Relaxed structures: Cc Cu2GeS3(010) on R-3m KTbS2(10-11)

3 cells of Cu2GeS3(010) on 4 of KTbS2(10-11), with [101] along [01-1-1]; the film is strained by +3.2% and −1.0% in the plane and −0.5% along its normal. The learned potential PET-MAD placed the film on the substrate, for up to three pairs of terminations. DFT then relaxed up to 6 Å on each side of the interface, with the rest of the substrate held and the rest of the film rigid, and the same atoms of each slab alone.

The interface (48 Cu, 24 Ge, 24 K, 120 S and 24 Tb atoms), relaxed in r2SCAN+rVV10:
240
Lattice="-2.0191 7.3692 0 -14.1339 -7.3692 0 0 0 56" pbc="T T F"
K -12.139 -3.04 6.719
K -6.082 4.33 6.719
S -14.098 -0.859 7.553
S -10.13 -0.922 7.595
S -6.022 -0.859 7.553
S -2.054 -0.922 7.595
Tb -14.149 -6.958 8.622
Tb -8.092 0.411 8.622
Tb -12.101 0.489 8.67
Tb -4.024 0.489 8.67
S -12.135 -5.093 9.347
S -6.077 2.276 9.347
S -10.076 2.213 9.408
S -1.999 2.213 9.408
K -14.176 -2.814 10.101
K -10.052 -2.83 10.122
K -6.099 -2.814 10.101
K -3.995 4.539 10.122
S -12.125 -0.498 11.118
S -8.066 -0.498 11.107
S -4.049 -0.498 11.118
S -2.008 6.871 11.107
Tb -12.117 -6.141 11.939
Tb -10.091 1.21 11.947
Tb -6.06 1.228 11.939
Tb -2.015 1.21 11.947
S -14.134 -4.519 12.853
S -10.096 -4.519 12.853
S -8.076 2.85 12.853
S -4.038 2.85 12.853
K -12.115 -2.213 13.664
K -8.077 -2.213 13.664
K -6.057 5.156 13.664
K -2.019 5.156 13.664
S -14.134 0.093 14.475
S -10.096 0.093 14.475
S -6.057 0.093 14.475
S -2.019 0.093 14.475
Tb -14.134 -5.621 15.39
Tb -12.115 1.748 15.39
Tb -8.077 1.748 15.39
Tb -4.038 1.748 15.39
S -12.115 -3.966 16.306
S -8.076 -3.966 16.306
S -6.057 3.403 16.306
S -2.019 3.403 16.306
K -14.134 -1.66 17.117
K -10.096 -1.66 17.117
K -6.057 -1.66 17.117
K -4.038 5.71 17.117
S -14.134 -6.723 17.928
S -12.115 0.646 17.928
S -8.076 0.646 17.928
S -4.038 0.646 17.928
Tb -12.115 -5.068 18.843
Tb -10.096 2.302 18.843
Tb -6.057 2.301 18.843
Tb -2.019 2.301 18.843
S -14.134 -3.413 19.759
S -10.096 -3.413 19.759
S -8.076 3.957 19.759
S -4.038 3.957 19.759
K -12.115 -1.107 20.57
K -8.077 -1.107 20.57
K -4.038 -1.107 20.57
K -2.019 6.263 20.57
S -12.115 -6.17 21.381
S -10.096 1.2 21.381
S -6.057 1.2 21.381
S -2.019 1.2 21.381
Tb -8.062 2.816 22.214
Tb -10.125 -4.552 22.327
Tb -4.021 2.847 22.276
Tb -14.143 -4.487 22.391
S -6.042 4.522 23.032
S -8.095 -2.901 23.091
S -2.053 4.514 23.261
S -12.1 -2.885 23.471
K -6.018 -0.56 23.807
K -10.013 -0.612 24.008
K -14.219 -0.433 24.082
K -1.971 -0.413 24.084
S -7.978 1.592 24.721
S -4.116 1.763 24.839
S -12.124 1.713 24.855
S -14.194 -5.447 25.024
Tb -7.856 -4.082 25.475
Tb -6.163 3.555 25.48
Tb -2.273 3.481 25.817
Tb -12.135 -4.022 26
S -6.124 -2.306 26.115
S -4.339 5.187 26.401
S -14.536 -2.064 26.553
S -9.687 -2.945 27.033
K -10.788 -0.048 27.396
K -5.058 0.076 27.38
S -8.712 2.608 28.411
S -13.469 0.877 28.471
Ge -14.113 -1.336 28.63
S -3.281 3.479 28.623
S -12.304 -2.669 28.715
S -2.238 0.071 28.72
Cu -4.779 5.209 28.671
Ge -8.288 -3.139 28.827
S -7.482 -1.071 28.951
Cu -12.693 -4.814 29.196
Cu -8.789 0.679 29.499
Ge -3.377 1.592 29.796
Cu -7.267 2.688 30.322
Cu -12.328 1.438 30.392
S -6.337 4.802 30.406
S -15.397 -1.575 30.456
S -5.47 1.182 30.481
Cu -1.996 3.606 30.538
S -9.437 -3.82 30.598
Cu -11.113 -2.304 30.609
Cu -5.974 -1.056 30.643
Cu -0.875 -0.066 30.554
S -14.355 -5.21 30.657
S -10.576 -0.09 30.69
Cu -4.071 1.267 32.319
Ge -5.19 5.166 32.303
Ge -13.166 -4.639 32.422
Cu -8.079 -3.569 32.406
S -12.421 -2.569 32.448
S -7.407 -1.365 32.447
Cu -14.201 -1.108 32.352
S -2.283 -0.171 32.405
Ge -9.18 0.293 32.375
S -13.496 1.095 32.415
S -8.33 2.346 32.363
S -3.412 3.578 32.444
S -14.483 -5.049 34.262
S -9.37 -3.823 34.281
Cu -11.143 -2.355 34.283
S -15.427 -1.366 34.281
Ge -6.131 -0.971 34.313
S -10.445 -0.136 34.262
Cu -1.048 0.102 34.283
S -5.332 1.09 34.281
Ge -12.189 1.485 34.313
Cu -7.105 2.558 34.283
Ge -2.093 3.942 34.313
S -6.407 4.777 34.262
Cu -13.121 -4.788 36.099
Cu -8.075 -3.563 36.142
S -7.375 -1.385 36.092
Cu -14.132 -1.106 36.142
Cu -9.082 0.125 36.099
S -13.433 1.071 36.092
Cu -4.037 1.35 36.142
S -3.337 3.527 36.092
Cu -5.044 5.038 36.099
S -12.419 -2.612 36.152
S -2.323 -0.155 36.152
S -8.38 2.301 36.152
Ge -11.178 -2.201 37.934
Ge -1.082 0.256 37.934
Ge -7.139 2.712 37.934
S -14.418 -5.051 37.959
S -9.434 -3.82 37.983
S -15.491 -1.363 37.983
Cu -6.092 -1.124 37.956
S -10.38 -0.138 37.959
S -5.396 1.093 37.983
Cu -12.149 1.333 37.956
Cu -2.054 3.789 37.956
S -6.342 4.775 37.959
Cu -13.162 -4.811 39.842
S -12.464 -2.592 39.82
S -7.351 -1.366 39.84
S -2.369 -0.136 39.82
Cu -9.124 0.102 39.842
S -13.408 1.09 39.84
S -8.426 2.321 39.82
S -3.313 3.546 39.84
Cu -5.086 5.014 39.842
Ge -8.15 -3.428 39.872
Ge -14.208 -0.971 39.872
Ge -4.112 1.485 39.872
S -14.438 -5.068 41.711
S -9.394 -3.842 41.651
Cu -11.101 -2.331 41.658
S -15.452 -1.385 41.651
Cu -6.056 -1.106 41.701
S -10.4 -0.155 41.711
Cu -1.006 0.125 41.658
S -5.356 1.071 41.651
Cu -12.113 1.35 41.701
Cu -7.063 2.581 41.658
Cu -2.018 3.806 41.701
S -6.361 4.758 41.711
Ge -13.197 -4.657 43.493
Cu -8.111 -3.58 43.515
S -12.399 -2.594 43.518
S -7.415 -1.363 43.542
Cu -14.168 -1.124 43.515
S -2.304 -0.138 43.518
Ge -9.158 0.256 43.493
S -13.472 1.093 43.542
Cu -4.073 1.333 43.515
S -8.361 2.319 43.518
S -3.377 3.549 43.542
Ge -5.12 5.168 43.493
S -14.483 -5.04 45.382
S -9.35 -3.834 45.402
Cu -11.126 -2.366 45.401
S -15.407 -1.377 45.402
Ge -6.146 -0.972 45.43
S -10.444 -0.128 45.382
Cu -1.03 0.09 45.401
S -5.311 1.079 45.402
Ge -12.203 1.485 45.43
Cu -7.088 2.547 45.401
Ge -2.107 3.941 45.43
S -6.406 4.785 45.382
S -7.375 -1.393 47.209
S -13.433 1.064 47.209
S -3.337 3.52 47.209
Cu -13.156 -4.781 47.264
Cu -8.144 -3.582 47.341
S -12.421 -2.591 47.297
Cu -14.201 -1.125 47.341
S -2.325 -0.135 47.297
Cu -9.118 0.132 47.264
Cu -4.106 1.331 47.341
S -8.383 2.321 47.297
Cu -5.08 5.044 47.264
Cu -5.637 -0.918 48.565
Cu -11.694 1.538 48.565
Cu -1.599 3.994 48.565
Ge -10.753 -2.188 48.654
Ge -0.658 0.269 48.654
Ge -6.715 2.725 48.654
S -14.357 -5.053 49.227
S -10.318 -0.141 49.227
S -6.28 4.772 49.227
S -9.365 -3.722 49.308
S -15.422 -1.265 49.308
S -5.326 1.191 49.308

The strained slab of Cc Cu2GeS3(010) alone (48 Cu, 24 Ge and 72 S atoms), relaxed in r2SCAN+rVV10:
144
Lattice="-2.0191 7.3692 0 -14.1339 -7.3692 0 0 0 34.56" pbc="T T F"
S -12.373 -2.49 6.893
S -7.294 -1.334 6.949
S -2.277 -0.033 6.893
S -13.351 1.123 6.949
S -8.334 2.423 6.893
S -3.256 3.579 6.949
Cu -12.706 -4.588 7.594
Ge -7.7 -3.391 7.566
Ge -13.757 -0.935 7.566
Cu -8.668 0.325 7.594
Ge -3.662 1.521 7.565
Cu -4.629 5.238 7.594
Cu -11.148 -2.334 8.834
Cu -1.053 0.122 8.834
Cu -7.11 2.578 8.834
S -9.396 -3.817 8.893
S -15.453 -1.36 8.893
Cu -6.067 -1.103 8.876
S -5.357 1.096 8.893
Cu -12.124 1.354 8.876
Cu -2.029 3.81 8.876
S -14.431 -5.067 8.973
S -10.393 -0.154 8.973
S -6.355 4.759 8.973
Ge -13.204 -4.636 10.756
Cu -8.091 -3.575 10.772
S -12.372 -2.584 10.775
S -7.41 -1.341 10.792
Cu -14.148 -1.119 10.771
S -2.277 -0.127 10.775
Ge -9.166 0.277 10.756
S -13.468 1.116 10.792
Cu -4.053 1.338 10.772
S -8.334 2.329 10.775
S -3.372 3.572 10.792
Ge -5.127 5.19 10.756
S -14.476 -5.039 12.64
S -10.438 -0.126 12.64
S -6.4 4.786 12.64
S -9.363 -3.813 12.66
Cu -11.136 -2.346 12.662
S -15.42 -1.357 12.66
Ge -6.124 -0.962 12.691
Cu -1.04 0.111 12.662
S -5.325 1.099 12.66
Ge -12.182 1.495 12.691
Cu -7.098 2.567 12.662
Ge -2.086 3.951 12.691
Cu -13.113 -4.779 14.478
Cu -8.068 -3.553 14.52
S -12.412 -2.602 14.531
S -7.368 -1.376 14.47
Cu -14.125 -1.097 14.52
S -2.316 -0.146 14.531
Cu -9.075 0.134 14.478
S -13.426 1.08 14.47
Cu -4.03 1.359 14.52
S -8.373 2.311 14.531
S -3.33 3.537 14.47
Cu -5.037 5.047 14.478
S -14.411 -5.041 16.337
Ge -11.17 -2.191 16.313
Cu -6.085 -1.114 16.334
S -10.373 -0.129 16.337
Ge -1.075 0.265 16.313
Cu -12.142 1.342 16.334
Ge -7.132 2.721 16.313
Cu -2.046 3.799 16.334
S -6.335 4.784 16.337
S -9.427 -3.81 16.362
S -15.484 -1.354 16.362
S -5.389 1.102 16.362
Cu -13.155 -4.802 18.22
S -12.457 -2.583 18.199
S -7.344 -1.357 18.219
S -2.361 -0.126 18.199
Cu -9.117 0.111 18.22
S -13.401 1.099 18.219
S -8.419 2.33 18.199
S -3.306 3.556 18.219
Cu -5.079 5.024 18.22
Ge -8.143 -3.418 18.25
Ge -14.201 -0.962 18.25
Ge -4.105 1.495 18.25
S -9.387 -3.832 20.029
Cu -11.094 -2.322 20.037
S -15.445 -1.376 20.029
Cu -0.999 0.134 20.037
S -5.349 1.081 20.029
Cu -7.056 2.591 20.037
S -14.431 -5.059 20.09
Cu -6.049 -1.097 20.079
S -10.393 -0.146 20.09
Cu -12.106 1.359 20.079
Cu -2.011 3.816 20.079
S -6.354 4.767 20.09
Ge -13.19 -4.648 21.871
Cu -8.104 -3.571 21.893
S -12.392 -2.585 21.896
S -7.408 -1.354 21.92
Cu -14.161 -1.114 21.893
S -2.297 -0.128 21.896
Ge -9.151 0.265 21.871
S -13.465 1.102 21.92
Cu -4.066 1.342 21.893
S -8.354 2.328 21.896
S -3.37 3.559 21.92
Ge -5.113 5.178 21.871
S -14.475 -5.031 23.76
S -9.342 -3.824 23.78
Cu -11.119 -2.357 23.78
S -15.4 -1.368 23.78
Ge -6.139 -0.962 23.808
S -10.437 -0.118 23.76
Cu -1.023 0.1 23.78
S -5.304 1.088 23.78
Ge -12.196 1.494 23.808
Cu -7.081 2.556 23.78
Ge -2.1 3.95 23.808
S -6.399 4.795 23.76
Cu -13.149 -4.772 25.642
S -7.368 -1.383 25.587
Cu -9.111 0.141 25.642
S -13.426 1.073 25.587
S -3.33 3.529 25.587
Cu -5.072 5.054 25.642
Cu -8.137 -3.572 25.72
S -12.414 -2.582 25.675
Cu -14.194 -1.116 25.72
S -2.318 -0.125 25.675
Cu -4.098 1.341 25.72
S -8.376 2.331 25.675
Cu -5.63 -0.909 26.943
Cu -11.687 1.547 26.943
Cu -1.592 4.004 26.943
Ge -10.746 -2.178 27.032
Ge -0.651 0.278 27.032
Ge -6.708 2.735 27.032
S -14.35 -5.044 27.605
S -10.311 -0.131 27.605
S -6.273 4.782 27.605
S -9.358 -3.712 27.686
S -15.415 -1.256 27.686
S -5.319 1.2 27.686
